Relaxed point defects in Fe3Al (Fm-3m)

Each is one defect in a periodic cell, named by the atoms that it adds and removes. Nearby atoms may have rearranged, and its site needn't be the most stable one. Unless it was free, the lattice is the bulk crystal's, which may come from another functional.

One interstitial H atom (Al8Fe24H, net moment 58.9 μB), relaxed in r2SCAN with the lattice free:
33
Lattice="5.4518 -0.0001 -6.3102 -5.4518 -5.6804 0.0003 -5.4518 5.6804 -0.0003" pbc="T T T"
Al 0.014 -2.824 -6.208
Fe 0.014 0.024 -6.211
Al 0.014 2.872 -6.209
Fe -5.437 0.024 -6.088
Fe -1.452 -4.227 -4.706
Fe -3.971 -1.405 -4.706
Fe -1.464 -1.421 -4.736
Fe 1.492 -1.421 -4.736
Fe -3.971 1.453 -4.707
Fe -1.463 1.47 -4.736
Fe 1.492 1.47 -4.736
Fe -1.452 4.276 -4.707
Al 0.014 0.024 -3.383
Fe 0.014 -2.812 -3.229
Al -5.437 0.024 -3.233
Fe 0.014 2.861 -3.229
Fe -8.163 0.024 -3.058
Fe -2.712 0.024 -3.058
Al -2.711 -2.816 -3.032
Al -2.712 2.865 -3.032
Fe -4.179 -4.249 -1.572
Fe -6.704 -1.394 -1.565
Fe -4.17 -1.394 -1.565
Fe -1.245 -1.382 -1.571
Fe -6.705 1.442 -1.565
Fe -4.17 1.442 -1.565
Fe -1.244 1.431 -1.572
Fe -4.179 4.299 -1.572
H 0.014 0.024 -1.476
Fe -2.712 -2.816 -0.1
Al -8.162 0.024 -0.071
Al -2.713 0.024 -0.071
Fe -2.711 2.865 -0.1

One Fe vacancy (Al16Fe47, net moment 119.5 μB), relaxed in r2SCAN:
63
Lattice="-5.7849 5.7849 -5.7849 5.7849 5.7849 -5.7849 5.7849 -5.7849 -5.7849" pbc="T T T"
Fe 4.429 4.429 -15.796
Al 2.929 2.929 -14.45
Fe 7.119 4.429 -13.107
Fe 4.471 4.471 -13.148
Fe 4.429 7.119 -13.107
Fe 2.929 2.929 -11.607
Al 5.772 2.929 -11.606
Fe 8.584 2.899 -11.577
Al 2.929 5.772 -11.606
Fe 2.899 8.584 -11.577
Fe 5.778 5.778 -11.476
Al 2.559 0.333 -11.237
Al 0.333 2.559 -11.237
Fe 4.445 1.446 -10.124
Fe 7.231 1.446 -10.124
Fe 10.017 1.446 -10.124
Fe 1.446 4.445 -10.124
Fe 1.446 7.231 -10.124
Fe 1.446 10.017 -10.124
Fe 4.248 4.248 -10.011
Al 0.333 0.333 -9.01
Al 2.559 2.559 -9.01
Fe 8.584 -0.007 -8.671
Fe 5.878 2.899 -8.671
Al 5.748 5.748 -8.665
Fe 2.899 5.878 -8.671
Fe -0.007 8.584 -8.671
Al 2.929 -2.88 -8.641
Fe 2.929 -0.037 -8.641
Al 5.772 -0.037 -8.641
Al -2.88 2.929 -8.641
Fe -0.037 2.929 -8.641
Al -0.037 5.772 -8.641
Fe 4.206 4.206 -7.364
Fe 4.248 1.558 -7.322
Fe 1.558 4.248 -7.322
Fe 7.231 1.446 -7.231
Fe 1.446 7.231 -7.231
Fe 4.429 -4.227 -7.141
Fe 4.471 -1.579 -7.099
Fe 7.119 -1.537 -7.141
Fe 1.446 1.446 -7.124
Fe -4.227 4.429 -7.141
Fe -1.579 4.471 -7.099
Fe -1.537 7.119 -7.141
Al 2.929 -0.037 -5.798
Fe 5.778 0.093 -5.792
Al -0.037 2.929 -5.798
Al 5.748 2.905 -5.822
Al 2.905 5.748 -5.822
Fe 5.748 5.748 -5.822
Fe 0.093 5.778 -5.792
Fe 2.899 2.899 -5.692
Fe 4.429 -1.537 -4.451
Fe -1.537 4.429 -4.451
Fe 1.446 -1.446 -4.339
Fe -1.446 1.446 -4.339
Fe 1.446 1.446 -4.339
Fe 4.339 1.446 -4.339
Fe 1.446 4.339 -4.339
Fe 2.899 -0.007 -2.986
Fe -0.007 2.899 -2.986
Fe 1.446 1.446 -1.553

One Al vacancy (Al15Fe48, net moment 121.2 μB), relaxed in r2SCAN:
63
Lattice="-5.7849 5.7849 -5.7849 5.7849 5.7849 -5.7849 5.7849 -5.7849 -5.7849" pbc="T T T"
Fe 4.377 4.38 -15.927
Fe 5.785 2.896 -14.462
Fe 4.373 4.376 -13.084
Fe 7.197 1.518 -12.981
Fe 7.193 4.36 -12.977
Fe 1.515 7.2 -12.981
Fe 4.357 7.196 -12.977
Fe 2.892 2.896 -11.73
Fe 0.029 0.032 -11.54
Al 2.798 0.091 -11.481
Al 0.088 2.801 -11.481
Al 5.697 2.99 -11.481
Al 2.987 5.7 -11.481
Fe 5.755 5.759 -11.54
Fe 7.212 1.411 -10.161
Fe 10.055 1.415 -10.157
Fe 1.408 7.216 -10.161
Fe 1.412 10.058 -10.157
Fe 7.197 -1.409 -10.055
Fe 4.317 1.471 -10.102
Fe 1.467 4.321 -10.102
Fe -1.412 7.2 -10.055
Fe 1.898 1.901 -9.671
Fe 3.887 3.89 -9.671
Al 0.088 0.091 -8.771
Al 5.697 5.7 -8.771
Al 2.892 -2.889 -8.677
Fe 5.785 -2.889 -8.677
Al 8.677 -2.889 -8.677
Fe 2.892 -0.157 -8.677
Fe 8.677 0.003 -8.677
Fe -0.161 2.896 -8.677
Fe 5.945 2.896 -8.677
Fe 2.892 5.948 -8.677
Al 5.697 0.091 -8.583
Al 0.088 5.7 -8.583
Fe 3.887 1.901 -7.682
Fe 1.898 3.89 -7.682
Fe 1.467 1.471 -7.252
Fe 4.317 4.321 -7.252
Fe 4.377 -4.354 -7.192
Fe 4.373 -1.512 -7.196
Fe 7.193 -1.405 -7.212
Fe -4.357 4.38 -7.192
Fe -1.515 4.376 -7.196
Fe -1.408 7.196 -7.212
Al 2.987 0.091 -5.872
Al 5.697 2.801 -5.872
Al 0.088 2.99 -5.872
Al 2.798 5.7 -5.872
Fe 2.892 -2.889 -5.784
Fe 5.755 0.032 -5.814
Fe -2.892 2.896 -5.784
Fe 0.029 5.759 -5.814
Fe 2.892 2.896 -5.624
Fe 1.515 -1.409 -4.372
Fe 4.357 -1.405 -4.376
Fe 1.408 1.411 -4.357
Fe -1.412 1.518 -4.372
Fe -1.408 4.36 -4.376
Al 2.892 -2.889 -2.892
Fe 2.892 0.003 -2.892
Fe 1.412 1.415 -1.514
